Relaxed structures from a DFT study of the gas-phase protolysis ScBr3 + CH3OH → Sc(CH3O)Br2 + HBr

They can include metastable forms and fragments. Learned potentials proposed many of the starting structures.

A free molecule (2 Br, 1 C, 3 H, 1 O and 1 Sc atoms, singlet), relaxed in ωB97X-D3(BJ):
8
pbc="F F F"
Sc -0.195 -0.016 1.676
Br -2.42 -0.528 2.565
Br 1.739 0.484 3.096
C 0.18 0.012 -1.52
H 0.921 -0.744 -1.826
H 0.53 1.002 -1.855
H -0.781 -0.211 -2.012
O 0.026 0.001 -0.124

The reactants' complex (3 Br, 1 C, 4 H, 1 O and 1 Sc atoms, singlet), relaxed in ωB97X-D3(BJ):
10
pbc="F F F"
Sc -0.147 -0.434 1.598
Br 0.684 1.805 2.096
Br -2.574 -0.642 1.614
Br 1.287 -2.326 2.172
C -0.077 0.569 -1.398
H 0.682 1.364 -1.382
H -0.202 0.152 -2.406
H -1.037 0.962 -1.04
O 0.296 -0.488 -0.483
H 1.088 -0.961 -0.771
